Relaxed point defects in Ge2Li4CdTeS6 (Cc)

Each is one defect in a periodic cell, named by the atoms that it adds and removes. Nearby atoms may have rearranged, and its site needn't be the most stable one. Unless it was free, the lattice is the bulk crystal's, which may come from another functional.

Ge in place of one S atom (Cd4Ge9Li16S23Te4, charge -2), loosely relaxed in r2SCAN+rVV10:
56
Lattice="-8.8337 -3.391 0.0184 0.7112 0 -10.2443 8.8337 -10.173 -0.0184" pbc="T T T"
S 3.903 -7.795 -9.883
S -5.066 -4.288 -9.837
Ge -4.339 -2.242 -9.593
S 7.656 -8.899 -9.53
Ge 4.526 -5.716 -9.528
S -1.142 -5.473 -9.435
Cd -0.78 -7.93 -8.863
Cd -0.621 -1.179 -8.881
Te 2.436 -11.225 -8.539
Te 2.48 -4.446 -8.497
S -2.813 -2.082 -7.988
S -2.831 -8.971 -7.829
Li 3.11 -8.612 -7.815
Li -5.807 -5.106 -7.732
Li 6.741 -7.825 -7.438
Li -1.99 -4.332 -7.379
S 0.957 -7.972 -6.954
S 0.856 -1.323 -6.881
S -3.87 -5.516 -6.5
Li 1.519 -12.722 -6.369
S 4.887 -8.888 -6.29
Li 1.537 -5.773 -6.136
Li 5.334 -11.219 -5.893
S -0.269 -11.239 -5.793
Li -3.503 -7.801 -5.764
S -0.344 -4.476 -5.655
Ge 0.231 -9.151 -5.212
S -5.352 -2.305 -5.143
S 3.528 -5.767 -4.794
Ge 0.3 -2.391 -4.84
Ge -4.265 -4.213 -4.737
Ge 4.153 -7.848 -4.508
S -1.543 -8.214 -4.31
S -1.776 -1.345 -4.272
Cd 7.623 -9.156 -3.807
Cd -1.312 -5.732 -3.634
Te 2.159 -9.205 -3.446
Te -5.9 -5.586 -3.195
Li 2.874 -11.967 -2.899
S 5.604 -7.987 -2.808
Li 2.895 -4.87 -2.66
Ge -3.321 -4.577 -2.569
Li -2.484 -9.148 -2.248
Li -2.535 -2.147 -2.138
S 0.615 -12.391 -1.923
S 0.739 -5.639 -1.853
Li -7.467 -4.425 -1.256
S 4.378 -11.281 -1.145
Li 1.338 -7.823 -1.142
S -4.231 -8.012 -0.977
S -0.606 -9.191 -0.667
Li 4.963 -8.998 -0.711
S -0.547 -2.437 -0.718
Li -4.018 -5.698 -0.338
Ge -0.099 -11.294 -0.133
Ge -0.062 -4.534 -0.124

Ge in place of one S atom (Cd4Ge9Li16S23Te4, charge -1, atomic moments summing to 0.5 μB), loosely relaxed in r2SCAN+rVV10:
56
Lattice="-8.8337 -3.391 0.0184 0.7112 0 -10.2443 8.8337 -10.173 -0.0184" pbc="T T T"
S 3.942 -7.805 -9.902
S -5.11 -4.326 -9.822
Ge 4.559 -5.721 -9.585
Ge -4.341 -2.289 -9.613
S 7.647 -8.888 -9.51
S -1.124 -5.501 -9.396
Cd -0.722 -7.955 -8.86
Cd -0.74 -1.174 -8.935
Te 2.477 -11.174 -8.568
Te 2.526 -4.455 -8.504
S -2.848 -2.144 -7.965
S -2.809 -8.961 -7.879
Li 3.165 -8.558 -7.8
Li -5.791 -5.148 -7.718
Li 6.738 -7.808 -7.421
Li -2.097 -4.391 -7.376
S 0.863 -1.143 -6.954
S 0.999 -7.933 -6.943
S -3.934 -5.574 -6.386
Li 1.614 -12.556 -6.29
S 4.92 -8.925 -6.257
Li 1.635 -5.749 -6.164
Li 5.347 -11.272 -5.876
S -0.261 -11.142 -5.772
Li -3.439 -7.852 -5.776
S -0.278 -4.383 -5.769
Ge 0.244 -9.053 -5.177
Ge 0.185 -2.3 -5.165
S -5.267 -2.371 -4.985
S 3.586 -5.764 -4.792
Ge -4.49 -4.423 -4.562
Ge 4.185 -7.852 -4.492
S -1.486 -8.026 -4.291
S -1.641 -1.327 -4.287
Cd 7.688 -9.064 -3.792
Cd -1.164 -5.485 -3.605
Te 2.158 -2.259 -3.537
Te 2.177 -9.173 -3.431
Li 2.848 -11.872 -2.843
S 5.644 -7.981 -2.799
Li 2.865 -4.826 -2.693
Ge -3.377 -4.887 -2.487
Li -2.483 -9.092 -2.294
Li -2.418 -2.355 -2.21
S 0.632 -12.408 -1.894
S 0.774 -5.654 -1.812
S 4.507 -11.42 -1.175
Li -7.529 -4.435 -1.204
Li 1.35 -7.844 -1.12
S -4.255 -7.964 -1.031
S -0.606 -9.201 -0.683
Li 4.974 -9.067 -0.741
S -0.556 -2.469 -0.677
Li -4.04 -5.739 -0.197
Ge -0.112 -11.293 -0.127
Ge -0.048 -4.559 -0.084

Ge in place of one Te atom (Cd4Ge9Li16S24Te3, charge -2), loosely relaxed in r2SCAN+rVV10:
56
Lattice="-8.8337 -3.391 0.0184 0.7112 0 -10.2443 8.8337 -10.173 -0.0184" pbc="T T T"
Ge 0.83 -11.327 -10.136
S -4.847 -4.371 -9.968
S 3.876 -7.787 -9.862
Ge 4.536 -5.699 -9.617
S 7.633 -8.82 -9.531
Ge -4.497 -2.168 -9.548
S -1.162 -5.515 -9.435
Cd -0.699 -7.999 -8.942
Cd -0.83 -1.053 -8.895
Te 2.521 -4.383 -8.54
Ge 2.534 -11.218 -8.44
S -2.819 -8.92 -7.916
Li -5.685 -5.014 -7.868
S -2.834 -2.172 -7.936
Li 3.097 -8.772 -7.834
Li 6.714 -7.817 -7.476
Li -2.162 -4.384 -7.421
S 0.95 -1.067 -6.963
S 0.957 -7.915 -6.942
Li 1.693 -12.442 -6.336
S 4.9 -8.958 -6.266
Li 1.647 -5.734 -6.261
S -3.97 -5.591 -6.259
Li 5.337 -11.334 -5.895
Li -3.487 -7.929 -5.807
S -0.276 -4.346 -5.779
S -0.3 -11.137 -5.746
Ge 0.224 -9.06 -5.193
Ge 0.225 -2.234 -5.226
S 3.549 -5.803 -4.824
S -5.264 -2.418 -4.79
Ge 4.18 -7.893 -4.509
Ge -4.66 -4.497 -4.49
S -1.559 -8.082 -4.282
S -1.571 -1.302 -4.306
Cd 7.754 -9.032 -3.681
Cd -1.061 -5.64 -3.734
Te 2.138 -9.159 -3.427
Te 2.125 -2.348 -3.423
S 5.605 -8.03 -2.794
S -3.179 -4.666 -2.81
Li 2.839 -11.831 -2.659
Li 2.82 -4.979 -2.711
Li -2.461 -9.201 -2.213
Li -2.502 -2.396 -2.239
S 0.654 -12.42 -1.834
S 0.661 -5.652 -1.813
S 4.583 -11.408 -1.138
S -4.278 -8 -1.123
Li 1.279 -7.872 -1.065
Li -7.506 -4.395 -1.041
S -0.599 -9.269 -0.686
Li 4.935 -9.09 -0.68
Li -3.837 -5.646 -0.686
S -0.597 -2.436 -0.651
Ge -0.096 -4.507 -0.052

Ge in place of one Te atom (Cd4Ge9Li16S24Te3, charge -1, atomic moments summing to 0.5 μB), loosely relaxed in r2SCAN+rVV10:
56
Lattice="-8.8337 -3.391 0.0184 0.7112 0 -10.2443 8.8337 -10.173 -0.0184" pbc="T T T"
Ge 0.77 -11.329 -10.209
S 3.901 -7.797 -9.89
S -4.917 -4.34 -9.927
Ge 4.534 -5.71 -9.607
Ge -4.449 -2.175 -9.556
S 7.661 -8.856 -9.503
S -1.179 -5.513 -9.448
Cd -0.721 -7.984 -8.93
Cd -0.807 -1.112 -8.904
Ge 2.508 -11.235 -8.477
Te 2.51 -4.428 -8.536
S -2.83 -8.939 -7.911
S -2.833 -2.168 -7.93
Li 3.114 -8.663 -7.777
Li -5.677 -5.121 -7.834
Li 6.721 -7.819 -7.462
Li -2.148 -4.387 -7.422
S 0.964 -1.085 -6.97
S 0.952 -7.907 -6.947
S 4.916 -8.964 -6.262
S -3.939 -5.596 -6.253
Li 1.661 -12.45 -6.219
Li 1.644 -5.735 -6.237
Li 5.356 -11.329 -5.879
S -0.298 -11.123 -5.758
Li -3.478 -7.933 -5.797
S -0.264 -4.324 -5.787
Ge 0.228 -9.047 -5.187
Ge 0.237 -2.228 -5.215
S 3.557 -5.804 -4.827
S -5.247 -2.417 -4.802
Ge 4.181 -7.891 -4.508
Ge -4.651 -4.503 -4.495
S -1.552 -8.075 -4.279
S -1.562 -1.306 -4.306
Cd -1.081 -5.621 -3.751
Cd 7.735 -9.031 -3.715
Te 2.145 -9.164 -3.433
Te 2.13 -2.356 -3.431
S 5.621 -8.015 -2.806
S -3.197 -4.662 -2.795
Li 2.831 -11.826 -2.681
Li 2.823 -4.995 -2.711
Li -2.453 -9.185 -2.21
Li -2.521 -2.392 -2.236
S 0.642 -12.426 -1.86
S 0.649 -5.648 -1.838
S 4.551 -11.368 -1.131
S -4.291 -8.004 -1.099
Li 1.302 -7.839 -1.104
Li -7.527 -4.408 -1.079
S -0.564 -9.255 -0.669
Li 4.987 -9.055 -0.698
Li -3.879 -5.627 -0.662
S -0.604 -2.448 -0.667
Ge -0.107 -4.523 -0.074

Ge in place of one Li atom (Cd4Ge9Li15S24Te4, charge +3), loosely relaxed in r2SCAN+rVV10:
56
Lattice="-8.8337 -3.391 0.0184 0.7112 0 -10.2443 8.8337 -10.173 -0.0184" pbc="T T T"
S 3.885 -7.749 -9.9
S -4.871 -4.35 -9.808
Ge 4.524 -5.665 -9.647
Ge -4.457 -2.242 -9.559
S 7.622 -8.849 -9.472
S -1.184 -5.466 -9.484
Cd -0.677 -1.076 -8.968
Cd -0.781 -7.924 -8.922
Te 2.424 -11.147 -8.503
Te 2.493 -4.43 -8.535
S -2.845 -8.952 -7.942
Li 3.109 -8.522 -7.828
Li -5.73 -5.234 -7.791
S -2.807 -2.104 -7.762
Li 6.767 -7.765 -7.469
Li -2.071 -4.499 -7.413
S 0.934 -7.945 -6.968
S 0.954 -1.067 -6.981
Li 1.636 -5.787 -6.265
S -3.92 -5.619 -6.299
Li 1.624 -12.458 -6.235
S 4.93 -9.189 -6.207
Ge 5.457 -11.342 -5.821
S -0.297 -11.138 -5.759
Li -3.434 -7.988 -5.827
S -0.277 -4.357 -5.751
Ge 0.272 -2.294 -5.303
Ge 0.192 -9.031 -5.204
S 3.625 -5.977 -4.939
S -5.088 -2.311 -4.878
Ge -4.544 -4.579 -4.529
S -1.575 -8.095 -4.277
Ge 4.12 -8 -4.337
S -1.63 -1.259 -4.345
Cd 7.796 -8.858 -3.667
Cd -1.058 -5.687 -3.672
Te 2.072 -9.187 -3.373
Te 2.099 -2.168 -3.448
Li 2.862 -5.001 -2.804
S -3.196 -4.637 -2.8
S 5.616 -8.126 -2.728
Li 2.854 -11.748 -2.611
Li -2.553 -9.188 -2.251
Li -2.549 -2.43 -2.129
S 0.699 -5.582 -1.858
S 0.666 -12.463 -1.787
S -4.321 -7.966 -1.144
Li 1.28 -7.762 -1.066
S 4.571 -11.356 -0.989
Li -7.522 -4.436 -0.942
S -0.628 -9.203 -0.719
Li -3.854 -5.662 -0.673
S -0.612 -2.429 -0.687
Li 4.919 -9.005 -0.607
Ge -0.154 -11.258 -0.103
Ge -0.082 -4.516 -0.079

Ge in place of one Li atom (Cd4Ge9Li15S24Te4, charge +1), loosely relaxed in r2SCAN+rVV10:
56
Lattice="-8.8337 -3.391 0.0184 0.7112 0 -10.2443 8.8337 -10.173 -0.0184" pbc="T T T"
S 3.917 -7.741 -9.949
S -4.832 -4.399 -9.772
S -1.005 -5.634 -9.738
Ge 4.579 -5.677 -9.65
S 7.659 -8.883 -9.454
Ge -4.317 -2.281 -9.54
Cd -0.667 -8.041 -8.918
Cd -0.704 -1.144 -8.888
Te 2.522 -4.427 -8.577
Te 2.498 -11.204 -8.485
S -2.807 -8.899 -7.937
Li 3.172 -8.51 -7.824
S -2.809 -2.172 -7.811
Li -5.787 -5.192 -7.743
Ge -2.302 -4.584 -7.515
Li 6.698 -7.776 -7.405
S 0.967 -7.913 -6.954
S 0.924 -1.09 -6.902
S 4.914 -9.003 -6.29
Li 1.583 -5.72 -6.268
Li 1.615 -12.486 -6.172
S -4.108 -5.575 -6.088
S -0.29 -11.102 -5.752
Li -3.463 -7.958 -5.812
S -0.406 -4.283 -5.804
Li 5.31 -11.298 -5.706
Ge 0.239 -9.028 -5.179
Ge 0.162 -2.191 -5.147
S 3.563 -5.824 -4.933
S -5.334 -2.364 -4.72
Ge 4.184 -7.898 -4.551
S -1.566 -8.072 -4.303
Ge -4.773 -4.431 -4.327
S -1.6 -1.252 -4.228
Cd 7.762 -8.974 -3.707
Cd -1.166 -5.651 -3.705
Te 2.143 -9.104 -3.428
Te 2.074 -2.433 -3.377
S 5.614 -8.022 -2.829
Li 2.957 -5.048 -2.799
S -3.227 -4.594 -2.74
Li 2.815 -11.696 -2.624
Li -2.47 -9.187 -2.259
Li -2.488 -2.367 -2.201
S 0.759 -5.586 -2.021
S 0.687 -12.498 -1.806
S -4.255 -7.974 -1.138
Li 1.302 -7.766 -1.143
S 4.573 -11.371 -1.035
Li -7.454 -4.478 -1.014
S -0.554 -9.282 -0.713
Li 4.987 -9 -0.7
Li -3.841 -5.664 -0.702
S -0.586 -2.431 -0.657
Ge 0.03 -4.522 -0.225
Ge -0.075 -11.349 -0.076

Ge in place of one Cd atom (Cd3Ge9Li16S24Te4, charge +2), loosely relaxed in r2SCAN+rVV10:
56
Lattice="-8.8337 -3.391 0.0184 0.7112 0 -10.2443 8.8337 -10.173 -0.0184" pbc="T T T"
Ge 0.599 -4.54 -10.139
S 3.861 -7.731 -9.982
S -4.806 -4.316 -9.895
Ge -4.25 -2.22 -9.717
Ge 4.541 -5.676 -9.649
S 7.754 -9.181 -9.388
S -1.217 -5.513 -9.391
Cd -0.755 -7.988 -8.801
Ge -0.715 -1.163 -8.816
Te 2.603 -11.179 -8.54
Te 2.542 -4.407 -8.47
S -2.608 -2.016 -8.016
S -2.86 -9.004 -7.92
Li 3.183 -8.436 -7.814
Li -5.67 -5.13 -7.847
Li -2.136 -4.433 -7.387
Li 6.653 -7.834 -7.314
S 0.8 -1.17 -7.118
S 0.979 -7.91 -6.94
Li 1.603 -12.507 -6.297
S -3.946 -5.579 -6.285
S 4.861 -9.017 -6.245
Li 1.657 -5.752 -6.165
Li 5.386 -11.286 -5.764
S -0.26 -11.114 -5.781
Li -3.472 -7.937 -5.806
S -0.313 -4.384 -5.772
Ge 0.246 -9.028 -5.175
Ge 0.149 -2.32 -5.192
S -5.281 -2.419 -4.933
S 3.593 -5.822 -4.802
Ge 4.173 -7.911 -4.482
Ge -4.645 -4.475 -4.539
S -1.557 -8.099 -4.277
S -1.547 -1.281 -4.265
Cd 7.754 -8.971 -3.756
Cd -1.158 -5.669 -3.707
Te 2.131 -2.37 -3.511
Te 2.102 -9.098 -3.365
Li 2.827 -11.747 -2.823
S 5.637 -8.071 -2.794
S -3.236 -4.587 -2.81
Li 2.824 -5.05 -2.693
Li -2.551 -9.206 -2.284
Li -2.492 -2.363 -2.253
S 0.697 -12.502 -1.852
S 0.575 -5.455 -1.78
S 4.568 -11.305 -1.216
S -4.292 -7.95 -1.117
Li 1.148 -7.767 -1.084
Li -7.432 -4.466 -1.092
Li 4.946 -8.998 -0.685
Li -3.811 -5.642 -0.716
S -0.721 -9.399 -0.584
S -0.67 -2.29 -0.37
Ge 0.03 -11.405 -0.073

Ge in place of one Cd atom (Cd3Ge9Li16S24Te4, charge +1, atomic moments summing to 0.7 μB), loosely relaxed in r2SCAN+rVV10:
56
Lattice="-8.8337 -3.391 0.0184 0.7112 0 -10.2443 8.8337 -10.173 -0.0184" pbc="T T T"
S 3.904 -7.745 -9.935
S -4.851 -4.321 -9.883
Ge -4.265 -2.228 -9.654
Ge 4.544 -5.67 -9.625
S 7.661 -8.911 -9.424
S -1.201 -5.503 -9.414
Ge -0.727 -1.109 -8.896
Cd -0.743 -7.958 -8.849
Te 2.544 -11.186 -8.527
Te 2.513 -4.414 -8.514
S -2.675 -2.035 -7.986
S -2.842 -8.954 -7.912
Li 3.175 -8.494 -7.801
Li -5.707 -5.132 -7.815
Li -2.123 -4.404 -7.388
Li 6.67 -7.791 -7.333
S 0.825 -1.171 -7.018
S 0.975 -7.918 -6.943
Li 1.611 -12.539 -6.269
S -3.949 -5.576 -6.274
S 4.891 -9.007 -6.246
Li 1.647 -5.745 -6.196
Li 5.38 -11.311 -5.776
S -0.261 -11.129 -5.768
Li -3.484 -7.923 -5.809
S -0.297 -4.372 -5.751
Ge 0.241 -9.042 -5.18
Ge 0.186 -2.3 -5.159
S -5.284 -2.432 -4.874
S 3.581 -5.819 -4.821
Ge 4.181 -7.903 -4.494
Ge -4.655 -4.501 -4.509
S -1.564 -8.106 -4.296
S -1.557 -1.299 -4.247
Cd 7.749 -9.003 -3.744
Cd -1.132 -5.673 -3.715
Te 2.129 -9.132 -3.402
Te 2.145 -2.392 -3.443
Li 2.826 -11.774 -2.765
S 5.637 -8.042 -2.8
S -3.223 -4.624 -2.797
Li 2.823 -5.063 -2.699
Li -2.525 -9.18 -2.267
Li -2.497 -2.395 -2.249
S 0.662 -12.46 -1.821
S 0.617 -5.624 -1.815
S 4.568 -11.324 -1.174
S -4.298 -7.962 -1.114
Li 1.268 -7.823 -1.09
Li -7.479 -4.454 -1.077
Li 4.96 -8.994 -0.701
Li -3.833 -5.639 -0.687
S -0.64 -9.268 -0.647
S -0.635 -2.428 -0.567
Ge -0.051 -11.319 -0.072
Ge -0.107 -4.562 -0.015

Li in place of one Cd atom (Cd7Ge16Li33S48Te8, charge -1), relaxed in r2SCAN+rVV10:
112
Lattice="0.7112 6.782 -10.2443 0.7112 -6.782 -10.2443 -17.6675 0 0.0368" pbc="T T T"
Te -5.63 -1.023 -18.763
S -10.882 1.323 -18.191
Li -10.254 -0.923 -17.632
S -15.978 -1.131 -17.166
S -12.039 -2.182 -16.472
S -3.24 1.202 -16.482
Li -6.481 -2.336 -16.449
Li -15.296 1.049 -16.44
Li -11.575 2.221 -16.07
Li -2.789 -1.136 -16.043
S -8.39 -0.941 -15.995
S 0.449 2.446 -16.019
Ge -7.876 1.158 -15.452
Ge 0.963 -2.25 -15.429
S -4.562 -2.413 -15.034
S -13.386 0.98 -15.025
Ge -12.752 -1.099 -14.711
Ge -3.962 2.283 -14.719
S -0.839 -1.295 -14.546
S -9.673 2.086 -14.513
Cd -9.201 -2.226 -13.956
Cd -0.398 1.157 -13.991
Te -14.799 -2.358 -13.625
Te -5.988 1.034 -13.64
Te -14.799 4.437 -13.619
S -2.496 -4.635 -13.021
S -11.318 -1.244 -13.003
S -2.493 2.152 -13.028
Li -5.311 -1.6 -12.916
Li -14.14 1.778 -12.91
Li -1.786 -2.388 -12.498
Li -10.599 1.006 -12.473
Li -1.788 4.396 -12.496
S -7.48 -2.241 -12.047
S -16.332 1.134 -12.038
S -7.498 4.513 -12.046
S -12.452 -4.574 -11.38
S -3.578 5.591 -11.353
Li -6.896 -4.429 -11.258
S -3.567 -1.193 -11.347
Li -15.65 -1.045 -11.31
S -12.41 2.204 -11.339
Li -6.823 2.342 -11.32
Li -15.638 5.748 -11.293
Li -3.145 -5.633 -10.904
S 0.097 -2.444 -10.902
Li -11.903 -2.274 -10.857
S -8.73 0.944 -10.873
Li -3.138 1.147 -10.917
S 0.102 4.342 -10.9
Li -11.95 4.548 -10.89
S -8.783 -5.82 -10.809
Ge 0.614 -4.522 -10.296
Ge -8.278 -1.157 -10.269
Ge 0.611 2.261 -10.304
Ge -8.256 5.69 -10.31
S -4.922 -4.362 -9.901
S -13.737 -0.979 -9.905
S -4.909 2.418 -9.904
S -13.726 5.827 -9.897
Ge -13.053 -5.659 -9.572
Ge -4.311 -2.277 -9.593
Ge -13.107 1.099 -9.584
Ge -4.31 4.508 -9.594
S -1.193 -5.474 -9.416
S -9.981 -2.185 -9.384
S -1.188 1.306 -9.42
S -10.019 4.683 -9.395
Cd -0.753 -1.153 -8.878
Cd -9.569 2.244 -8.858
Cd -0.751 5.637 -8.876
Li -9.568 -4.552 -8.85
Te -15.147 -4.432 -8.499
Te -6.338 -1.024 -8.51
Te -15.15 2.363 -8.495
S -2.843 -2.142 -7.902
S -11.663 1.227 -7.885
S -2.841 4.638 -7.905
Li -5.733 -5.147 -7.782
Li -14.5 -1.784 -7.79
Li -5.677 1.609 -7.796
Li -14.484 5.032 -7.791
Li -2.153 -4.392 -7.373
Li -10.936 -1.051 -7.411
Li -2.151 2.389 -7.375
S -7.932 -4.525 -6.977
S -16.695 -1.133 -6.918
S -7.856 2.259 -6.919
Li -7.201 -2.394 -6.225
S -12.762 -2.203 -6.225
Li -16.022 1.044 -6.194
S -3.939 1.194 -6.222
Li -3.503 -1.149 -5.792
Li -12.309 2.257 -5.778
S -0.268 2.451 -5.775
S -9.091 -0.943 -5.75
Ge 0.249 -2.255 -5.182
Ge -8.598 1.136 -5.153
S -5.284 -2.414 -4.792
S -14.107 0.978 -4.795
Ge -13.463 -1.099 -4.476
Ge -4.671 2.282 -4.468
S -1.552 -1.3 -4.3
S -10.386 2.104 -4.266
Cd -9.927 -2.252 -3.724
Cd -1.114 1.154 -3.749
Te -6.705 1.053 -3.358
S -12.024 -1.227 -2.772
Li -6.039 -1.606 -2.677
Li -14.879 1.756 -2.676
Li -11.301 1.023 -2.184
S -17.061 1.126 -1.792
